Relaxed structures from a DFT study of Re on Mo's site in free-standing monolayer 2H-MoS2

They can include metastable forms and reference structures, such as a clean host or a free molecule. Learned potentials proposed many of the starting structures, and made any amorphous part.

A slab (Mo35ReS72, net moment 1 μB), relaxed in rev-vdW-DF2:
108
Lattice="19.0201 0 0 -9.5101 16.4719 0 0 0 19" pbc="T T F"
S 3.177 1.835 7.929
S 6.344 1.83 7.934
S 9.51 1.831 7.933
S 12.676 1.83 7.934
S 15.843 1.834 7.929
S -1.586 4.574 7.933
S 1.585 4.574 7.933
S 4.757 4.579 7.934
S 7.925 4.576 7.933
S 11.094 4.576 7.933
S 14.263 4.579 7.934
S -3.17 7.321 7.933
S 0 7.321 7.935
S 3.17 7.321 7.933
S 6.341 7.32 7.933
S 9.51 7.32 7.933
S 12.679 7.32 7.933
S -4.756 10.066 7.933
S -1.586 10.066 7.933
S 1.585 10.066 7.933
S 4.755 10.066 7.933
S 7.923 10.063 7.934
S 11.096 10.063 7.934
S -6.342 12.812 7.933
S -3.17 12.811 7.935
S 0 12.812 7.933
S 3.17 12.811 7.935
S 6.341 12.812 7.933
S 9.51 12.803 7.929
S -4.756 15.558 7.933
S -1.585 15.557 7.933
S 1.585 15.557 7.933
S 4.756 15.558 7.933
S 0 1.816 7.95
S -7.938 15.565 7.95
S 7.938 15.564 7.95
Re -0.001 0 9.5
Mo 3.177 0.012 9.5
Mo 6.34 -0.001 9.5
Mo 9.51 0.001 9.5
Mo 12.68 -0.001 9.5
Mo 15.842 0.012 9.5
Mo 1.599 2.746 9.5
Mo 4.758 2.747 9.5
Mo 7.927 2.747 9.5
Mo 11.093 2.747 9.5
Mo 14.262 2.747 9.5
Mo 17.421 2.745 9.5
Mo -3.169 5.491 9.5
Mo 0 5.489 9.5
Mo 3.169 5.491 9.5
Mo 6.342 5.492 9.5
Mo 9.51 5.491 9.5
Mo 12.678 5.491 9.5
Mo -4.756 8.235 9.5
Mo -1.586 8.236 9.5
Mo 1.585 8.236 9.5
Mo 4.756 8.235 9.5
Mo 7.925 8.234 9.5
Mo 11.095 8.234 9.5
Mo -6.34 10.982 9.5
Mo -3.17 10.981 9.5
Mo 0 10.981 9.5
Mo 3.17 10.981 9.5
Mo 6.339 10.982 9.5
Mo 9.51 10.978 9.5
Mo -4.757 13.728 9.5
Mo -1.585 13.727 9.5
Mo 1.585 13.727 9.5
Mo 4.757 13.728 9.5
Mo 7.931 13.714 9.5
Mo 11.088 13.715 9.5
S 0 1.816 11.05
S -7.938 15.565 11.05
S 3.177 1.835 11.071
S 6.344 1.83 11.066
S 9.51 1.831 11.067
S 12.676 1.83 11.066
S 15.843 1.834 11.071
S -1.586 4.574 11.067
S 1.585 4.574 11.067
S 4.757 4.579 11.066
S 7.925 4.576 11.067
S 11.094 4.576 11.067
S 14.263 4.579 11.066
S -3.17 7.321 11.067
S 0 7.321 11.065
S 3.17 7.321 11.067
S 6.341 7.32 11.067
S 9.51 7.32 11.067
S 12.679 7.32 11.067
S -4.756 10.066 11.067
S -1.586 10.066 11.067
S 1.585 10.066 11.067
S 4.755 10.066 11.067
S 7.923 10.063 11.066
S 11.096 10.063 11.066
S -6.342 12.812 11.067
S -3.17 12.811 11.065
S 0 12.812 11.067
S 3.17 12.811 11.066
S 6.341 12.812 11.067
S 9.51 12.803 11.071
S -4.756 15.558 11.067
S -1.585 15.557 11.067
S 1.585 15.557 11.067
S 4.756 15.558 11.067
S 7.938 15.564 11.05

A slab (Mo80ReS162, net moment 1 μB), relaxed in r2SCAN+rVV10:
243
Lattice="28.5506 0 0 -14.2753 24.7256 0 0 0 19" pbc="T T F"
S 3.179 1.836 7.941
S 6.348 1.831 7.946
S 9.517 1.831 7.944
S 12.689 1.831 7.944
S 15.861 1.831 7.944
S 19.034 1.832 7.945
S 22.203 1.831 7.946
S 25.371 1.835 7.941
S -1.587 4.577 7.945
S 1.586 4.578 7.945
S 4.76 4.582 7.946
S 7.931 4.579 7.945
S 11.103 4.579 7.944
S 14.275 4.579 7.944
S 17.448 4.579 7.944
S 20.62 4.579 7.944
S 23.79 4.582 7.946
S -3.172 7.326 7.945
S 0 7.326 7.946
S 3.172 7.326 7.945
S 6.345 7.326 7.944
S 9.517 7.326 7.944
S 12.689 7.326 7.944
S 15.861 7.326 7.944
S 19.034 7.326 7.944
S 22.206 7.326 7.945
S -4.758 10.073 7.944
S -1.586 10.073 7.945
S 1.586 10.073 7.944
S 4.758 10.073 7.944
S 7.931 10.073 7.944
S 11.103 10.073 7.944
S 14.275 10.073 7.944
S 17.448 10.073 7.944
S 20.62 10.073 7.944
S -6.345 12.821 7.944
S -3.172 12.821 7.944
S 0 12.821 7.944
S 3.172 12.821 7.944
S 6.345 12.821 7.944
S 9.517 12.821 7.944
S 12.689 12.821 7.944
S 15.861 12.821 7.944
S 19.034 12.821 7.944
S -7.931 15.568 7.944
S -4.758 15.568 7.944
S -1.586 15.568 7.944
S 1.586 15.568 7.944
S 4.758 15.568 7.944
S 7.931 15.568 7.944
S 11.103 15.568 7.945
S 14.275 15.568 7.944
S 17.448 15.568 7.944
S -9.517 18.315 7.945
S -6.345 18.315 7.944
S -3.172 18.315 7.944
S 0 18.315 7.944
S 3.172 18.315 7.944
S 6.345 18.315 7.945
S 9.517 18.315 7.945
S 12.687 18.312 7.946
S 15.863 18.312 7.946
S -11.105 21.063 7.945
S -7.931 21.062 7.946
S -4.758 21.062 7.944
S -1.586 21.062 7.944
S 1.586 21.062 7.944
S 4.758 21.063 7.945
S 7.93 21.062 7.946
S 11.104 21.063 7.945
S 14.275 21.055 7.941
S -9.518 23.811 7.945
S -6.345 23.81 7.945
S -3.172 23.81 7.944
S 0 23.81 7.944
S 3.172 23.81 7.944
S 6.345 23.81 7.945
S 9.518 23.811 7.945
S 0 1.815 7.964
S -12.704 23.819 7.964
S 12.704 23.818 7.964
Re -0.001 0 9.5
Mo 3.18 0.011 9.5
Mo 6.344 -0.001 9.5
Mo 9.517 0 9.5
Mo 12.689 0 9.5
Mo 15.861 0 9.5
Mo 19.034 0 9.5
Mo 22.206 -0.001 9.5
Mo 25.37 0.011 9.5
Mo 1.6 2.749 9.5
Mo 4.761 2.749 9.5
Mo 7.932 2.748 9.5
Mo 11.103 2.747 9.5
Mo 14.275 2.747 9.5
Mo 17.448 2.747 9.5
Mo 20.619 2.748 9.5
Mo 23.789 2.749 9.5
Mo 26.951 2.748 9.5
Mo -3.171 5.495 9.5
Mo 0 5.492 9.5
Mo 3.171 5.496 9.5
Mo 6.346 5.495 9.5
Mo 9.517 5.495 9.5
Mo 12.689 5.495 9.5
Mo 15.861 5.495 9.5
Mo 19.034 5.495 9.5
Mo 22.205 5.495 9.5
Mo -4.759 8.242 9.5
Mo -1.587 8.242 9.5
Mo 1.587 8.242 9.5
Mo 4.758 8.242 9.5
Mo 7.931 8.242 9.5
Mo 11.103 8.242 9.5
Mo 14.275 8.242 9.5
Mo 17.448 8.242 9.5
Mo 20.62 8.242 9.5
Mo -6.345 10.989 9.5
Mo -3.172 10.989 9.5
Mo 0 10.989 9.5
Mo 3.172 10.989 9.5
Mo 6.345 10.989 9.5
Mo 9.517 10.989 9.5
Mo 12.689 10.989 9.5
Mo 15.861 10.989 9.5
Mo 19.034 10.989 9.5
Mo -7.931 13.736 9.5
Mo -4.758 13.736 9.5
Mo -1.586 13.736 9.5
Mo 1.586 13.736 9.5
Mo 4.758 13.736 9.5
Mo 7.931 13.736 9.5
Mo 11.103 13.736 9.5
Mo 14.275 13.736 9.5
Mo 17.448 13.736 9.5
Mo -9.517 16.484 9.5
Mo -6.345 16.484 9.5
Mo -3.172 16.484 9.5
Mo 0 16.484 9.5
Mo 3.172 16.484 9.5
Mo 6.345 16.484 9.5
Mo 9.517 16.484 9.5
Mo 12.69 16.482 9.5
Mo 15.861 16.482 9.5
Mo -11.102 19.232 9.5
Mo -7.931 19.23 9.5
Mo -4.758 19.231 9.5
Mo -1.586 19.231 9.5
Mo 1.586 19.231 9.5
Mo 4.758 19.231 9.5
Mo 7.931 19.23 9.5
Mo 11.102 19.232 9.5
Mo 14.275 19.228 9.5
Mo -9.519 21.979 9.5
Mo -6.344 21.979 9.5
Mo -3.172 21.978 9.5
Mo 0 21.978 9.5
Mo 3.172 21.978 9.5
Mo 6.344 21.979 9.5
Mo 9.519 21.979 9.5
Mo 12.694 21.966 9.5
Mo 15.855 21.966 9.5
S 0 1.815 11.036
S -12.704 23.819 11.036
S 12.704 23.818 11.036
S 3.179 1.836 11.059
S 6.348 1.831 11.054
S 9.517 1.831 11.056
S 12.689 1.831 11.056
S 15.861 1.831 11.056
S 19.034 1.832 11.055
S 22.203 1.831 11.054
S 25.371 1.835 11.059
S -1.587 4.577 11.055
S 1.586 4.578 11.055
S 4.76 4.582 11.054
S 7.931 4.579 11.055
S 11.103 4.579 11.056
S 14.275 4.579 11.056
S 17.448 4.579 11.056
S 20.62 4.579 11.055
S 23.79 4.582 11.054
S -3.172 7.326 11.055
S 0 7.326 11.053
S 3.172 7.326 11.055
S 6.345 7.326 11.056
S 9.517 7.326 11.056
S 12.689 7.326 11.056
S 15.861 7.326 11.056
S 19.034 7.326 11.056
S 22.206 7.326 11.055
S -4.758 10.073 11.056
S -1.586 10.073 11.055
S 1.586 10.073 11.056
S 4.758 10.073 11.056
S 7.931 10.073 11.056
S 11.103 10.073 11.056
S 14.275 10.073 11.056
S 17.448 10.073 11.056
S 20.62 10.073 11.056
S -6.345 12.821 11.056
S -3.172 12.821 11.056
S 0 12.821 11.056
S 3.172 12.821 11.056
S 6.345 12.821 11.056
S 9.517 12.821 11.056
S 12.689 12.821 11.056
S 15.861 12.821 11.056
S 19.034 12.821 11.056
S -7.931 15.568 11.056
S -4.758 15.568 11.056
S -1.586 15.568 11.056
S 1.586 15.568 11.056
S 4.758 15.568 11.056
S 7.931 15.568 11.056
S 11.103 15.568 11.055
S 14.275 15.568 11.055
S 17.448 15.568 11.056
S -9.517 18.315 11.055
S -6.345 18.315 11.056
S -3.172 18.315 11.056
S 0 18.315 11.056
S 3.172 18.315 11.056
S 6.345 18.315 11.055
S 9.517 18.315 11.055
S 12.687 18.312 11.054
S 15.863 18.312 11.054
S -11.105 21.063 11.055
S -7.931 21.062 11.053
S -4.758 21.062 11.056
S -1.586 21.062 11.056
S 1.586 21.062 11.056
S 4.758 21.063 11.055
S 7.93 21.062 11.054
S 11.104 21.063 11.055
S 14.275 21.055 11.059
S -9.518 23.811 11.055
S -6.345 23.81 11.055
S -3.172 23.81 11.056
S 0 23.81 11.056
S 3.172 23.81 11.056
S 6.345 23.81 11.055
S 9.518 23.811 11.055

A slab (Mo35ReS72, charge -1), relaxed in rev-vdW-DF2:
108
Lattice="19.0201 0 0 -9.5101 16.4719 0 0 0 19" pbc="T T F"
S 3.151 1.83 7.934
S 6.327 1.828 7.936
S 9.511 1.827 7.934
S 12.695 1.828 7.936
S 15.87 1.83 7.934
S 0.001 1.917 7.865
S -1.582 4.597 7.932
S 1.583 4.598 7.932
S 4.746 4.574 7.933
S 7.922 4.568 7.934
S 11.1 4.568 7.934
S 14.276 4.574 7.933
S -3.166 7.33 7.931
S 0.001 7.338 7.93
S 3.167 7.33 7.931
S 6.335 7.313 7.934
S 9.511 7.311 7.934
S 12.687 7.313 7.934
S 7.916 10.046 7.934
S 11.105 10.046 7.934
S -4.75 10.065 7.932
S -1.584 10.075 7.933
S 1.585 10.075 7.933
S 4.752 10.065 7.932
S -6.33 12.797 7.912
S -3.175 12.818 7.937
S 0.001 12.82 7.933
S 3.176 12.818 7.937
S 6.331 12.797 7.913
S 9.511 12.759 7.926
S -4.787 15.56 7.935
S -1.593 15.56 7.935
S 1.594 15.56 7.935
S 4.788 15.56 7.935
S -8.01 15.547 7.989
S 8.011 15.547 7.989
Mo 3.139 0 9.5
Mo 6.324 0.001 9.5
Mo 9.511 0.002 9.5
Mo 12.697 0.001 9.5
Mo 15.882 0 9.5
Re 0.001 0.224 9.5
Mo 4.738 2.744 9.5
Mo 7.921 2.738 9.5
Mo 11.1 2.738 9.5
Mo 14.284 2.744 9.5
Mo -1.553 2.769 9.5
Mo 1.554 2.769 9.5
Mo -3.165 5.505 9.5
Mo 0.001 5.513 9.5
Mo 3.166 5.505 9.5
Mo 6.335 5.483 9.5
Mo 9.511 5.483 9.5
Mo 12.687 5.483 9.5
Mo -4.748 8.235 9.5
Mo -1.584 8.245 9.5
Mo 1.585 8.245 9.5
Mo 4.749 8.235 9.5
Mo 7.922 8.221 9.5
Mo 11.1 8.221 9.5
Mo 9.511 10.947 9.5
Mo -6.328 10.983 9.5
Mo -3.169 10.984 9.5
Mo 0.001 10.992 9.5
Mo 3.17 10.984 9.5
Mo 6.33 10.983 9.5
Mo 7.924 13.624 9.5
Mo 11.097 13.624 9.5
Mo -4.772 13.725 9.5
Mo -1.585 13.731 9.5
Mo 1.586 13.731 9.5
Mo 4.772 13.725 9.5
S -8.01 15.547 11.011
S 8.011 15.547 11.011
S 3.151 1.83 11.067
S 6.327 1.828 11.065
S 9.511 1.827 11.067
S 12.695 1.828 11.065
S 15.87 1.83 11.067
S 0.001 1.917 11.135
S -1.582 4.597 11.068
S 1.583 4.597 11.068
S 4.746 4.574 11.067
S 7.922 4.568 11.066
S 11.1 4.568 11.066
S 14.276 4.574 11.067
S -3.166 7.33 11.07
S 0.001 7.338 11.07
S 3.167 7.33 11.07
S 6.335 7.313 11.066
S 9.511 7.312 11.066
S 12.687 7.313 11.066
S 7.916 10.046 11.067
S 11.105 10.046 11.067
S -4.75 10.065 11.068
S -1.584 10.075 11.068
S 1.585 10.075 11.068
S 4.752 10.065 11.068
S -6.33 12.797 11.088
S -3.175 12.818 11.063
S 0.001 12.82 11.068
S 3.176 12.818 11.063
S 6.331 12.797 11.088
S 9.511 12.759 11.075
S -4.787 15.56 11.065
S -1.593 15.56 11.066
S 1.595 15.56 11.066
S 4.788 15.56 11.065

A slab (Mo80ReS162, charge -1), relaxed in r2SCAN+rVV10:
243
Lattice="28.5506 0 0 -14.2753 24.7256 0 0 0 19" pbc="T T F"
S 3.156 1.836 7.947
S 6.331 1.83 7.948
S 9.509 1.83 7.946
S 12.686 1.83 7.946
S 15.864 1.83 7.946
S 19.042 1.831 7.946
S 22.221 1.831 7.948
S 25.397 1.837 7.947
S 0.002 1.905 7.902
S -1.585 4.607 7.945
S 1.587 4.606 7.945
S 4.751 4.583 7.946
S 7.924 4.577 7.946
S 11.1 4.575 7.946
S 14.275 4.575 7.946
S 17.451 4.575 7.946
S 20.626 4.577 7.946
S 23.8 4.583 7.946
S -3.172 7.341 7.944
S 0 7.347 7.944
S 3.173 7.341 7.944
S 6.342 7.327 7.946
S 9.514 7.323 7.946
S 12.688 7.321 7.946
S 15.863 7.321 7.946
S 19.037 7.323 7.946
S 22.209 7.327 7.946
S -4.758 10.08 7.945
S -1.586 10.086 7.945
S 1.586 10.086 7.945
S 4.758 10.08 7.945
S 7.928 10.072 7.946
S 11.101 10.068 7.946
S 14.275 10.067 7.946
S 17.449 10.068 7.946
S 20.623 10.072 7.946
S -6.342 12.821 7.945
S -3.171 12.827 7.945
S 0 12.83 7.945
S 3.171 12.827 7.945
S 6.342 12.821 7.945
S 9.513 12.816 7.946
S 12.687 12.813 7.946
S 15.863 12.813 7.946
S 19.038 12.816 7.946
S -7.925 15.563 7.945
S -4.756 15.57 7.945
S -1.585 15.573 7.945
S 1.585 15.573 7.945
S 4.756 15.57 7.945
S 7.925 15.563 7.945
S 11.098 15.558 7.946
S 14.275 15.557 7.947
S 17.453 15.558 7.946
S -9.509 18.306 7.945
S -6.343 18.314 7.945
S -3.172 18.318 7.946
S 0 18.32 7.946
S 3.172 18.318 7.946
S 6.343 18.314 7.945
S 9.509 18.306 7.944
S 12.678 18.295 7.948
S 15.872 18.296 7.948
S -11.092 21.045 7.93
S 11.093 21.044 7.93
S 14.275 21.017 7.94
S -4.762 21.066 7.946
S -1.587 21.065 7.946
S 1.587 21.065 7.946
S 4.762 21.063 7.946
S -9.548 23.812 7.948
S -6.36 23.811 7.947
S -3.179 23.811 7.947
S 0 23.811 7.947
S 3.179 23.811 7.947
S 6.361 23.811 7.947
S 9.551 23.812 7.948
S -7.935 21.063 7.95
S 7.936 21.063 7.95
S -12.763 23.803 7.997
S 12.766 23.803 7.996
Mo 3.145 0.004 9.501
Mo 6.326 0 9.501
Mo 9.507 0.001 9.501
Mo 12.686 0 9.501
Mo 15.865 0 9.501
Mo 19.044 0 9.501
Mo 22.227 0 9.501
Mo 25.409 0.005 9.5
Re 0.002 0.188 9.5
Mo 4.744 2.75 9.501
Mo 7.922 2.746 9.501
Mo 11.098 2.744 9.501
Mo 14.275 2.744 9.501
Mo 17.453 2.744 9.501
Mo 20.629 2.746 9.501
Mo -1.564 2.778 9.5
Mo 1.566 2.777 9.501
Mo 23.808 2.75 9.5
Mo -3.17 5.514 9.501
Mo 0.001 5.52 9.501
Mo 3.17 5.513 9.501
Mo 6.34 5.495 9.501
Mo 9.512 5.491 9.501
Mo 12.687 5.491 9.501
Mo 15.863 5.491 9.501
Mo 19.038 5.493 9.501
Mo 22.21 5.496 9.501
Mo -4.758 8.25 9.501
Mo 4.758 8.25 9.501
Mo 7.929 8.241 9.501
Mo 11.101 8.237 9.501
Mo 14.275 8.236 9.501
Mo 17.45 8.237 9.501
Mo 20.622 8.241 9.501
Mo -1.587 8.258 9.501
Mo 1.588 8.258 9.501
Mo -6.343 10.991 9.501
Mo -3.172 10.997 9.501
Mo 0 11.001 9.501
Mo 3.172 10.997 9.501
Mo 6.343 10.991 9.501
Mo 9.515 10.985 9.501
Mo 12.688 10.982 9.501
Mo 15.863 10.982 9.501
Mo 19.036 10.985 9.501
Mo -7.927 13.733 9.501
Mo -4.757 13.739 9.501
Mo -1.585 13.743 9.501
Mo 1.585 13.743 9.501
Mo 4.757 13.739 9.501
Mo 7.927 13.733 9.501
Mo 11.099 13.727 9.501
Mo 14.275 13.727 9.501
Mo 17.452 13.727 9.501
Mo -9.509 16.475 9.501
Mo -6.341 16.482 9.501
Mo -3.171 16.486 9.501
Mo 0 16.488 9.501
Mo 3.171 16.486 9.501
Mo 6.341 16.482 9.501
Mo 9.509 16.475 9.501
Mo 12.685 16.468 9.501
Mo 15.866 16.468 9.501
Mo -11.087 19.226 9.501
Mo -7.928 19.226 9.501
Mo -4.758 19.233 9.501
Mo -1.586 19.234 9.501
Mo 1.586 19.234 9.501
Mo 4.758 19.233 9.501
Mo 7.929 19.226 9.501
Mo 11.087 19.225 9.501
Mo 14.275 19.199 9.501
Mo 12.688 21.883 9.5
Mo 15.864 21.884 9.501
Mo -9.531 21.974 9.501
Mo -6.347 21.979 9.501
Mo -3.175 21.979 9.501
Mo 0 21.98 9.501
Mo 3.175 21.979 9.501
Mo 6.349 21.979 9.501
Mo 9.533 21.973 9.501
S -12.764 23.803 11.003
S 12.767 23.803 11.003
S 3.156 1.836 11.054
S 6.331 1.831 11.053
S 9.509 1.83 11.055
S 12.686 1.83 11.055
S 15.864 1.83 11.055
S 19.042 1.831 11.056
S 22.221 1.831 11.053
S 25.397 1.837 11.054
S 0.001 1.904 11.098
S -1.585 4.606 11.057
S 1.587 4.606 11.057
S 4.751 4.583 11.055
S 7.924 4.577 11.055
S 11.1 4.575 11.055
S 14.275 4.575 11.055
S 17.451 4.575 11.055
S 20.626 4.577 11.055
S 23.8 4.583 11.055
S -3.172 7.341 11.057
S 0 7.347 11.057
S 3.173 7.341 11.057
S 6.342 7.327 11.055
S 9.514 7.323 11.056
S 12.688 7.321 11.056
S 15.863 7.321 11.056
S 19.037 7.323 11.056
S 22.209 7.327 11.055
S -4.758 10.08 11.056
S -1.586 10.086 11.057
S 1.586 10.086 11.057
S 4.758 10.08 11.056
S 7.928 10.072 11.056
S 11.101 10.068 11.056
S 14.275 10.067 11.056
S 17.449 10.068 11.056
S 20.623 10.072 11.056
S -6.342 12.821 11.056
S -3.171 12.827 11.056
S 0 12.83 11.057
S 3.171 12.827 11.056
S 6.342 12.821 11.056
S 9.513 12.816 11.056
S 12.687 12.813 11.055
S 15.863 12.813 11.055
S 19.038 12.816 11.056
S -7.925 15.563 11.056
S -4.756 15.57 11.057
S -1.585 15.573 11.056
S 1.585 15.573 11.056
S 4.756 15.57 11.057
S 7.925 15.563 11.056
S 11.098 15.558 11.055
S 14.275 15.557 11.055
S 17.453 15.558 11.055
S -9.509 18.306 11.057
S -6.343 18.314 11.056
S -3.172 18.318 11.056
S 0 18.32 11.056
S 3.172 18.318 11.056
S 6.343 18.314 11.056
S 9.509 18.306 11.057
S 12.678 18.295 11.053
S 15.872 18.296 11.053
S -11.092 21.045 11.071
S 11.094 21.044 11.071
S 14.275 21.018 11.062
S -7.935 21.063 11.052
S -4.762 21.066 11.056
S -1.587 21.065 11.056
S 1.587 21.065 11.056
S 4.762 21.063 11.056
S 7.937 21.063 11.052
S -9.548 23.812 11.054
S -6.36 23.811 11.055
S -3.179 23.811 11.055
S 0 23.811 11.055
S 3.179 23.811 11.055
S 6.361 23.811 11.055
S 9.551 23.812 11.053
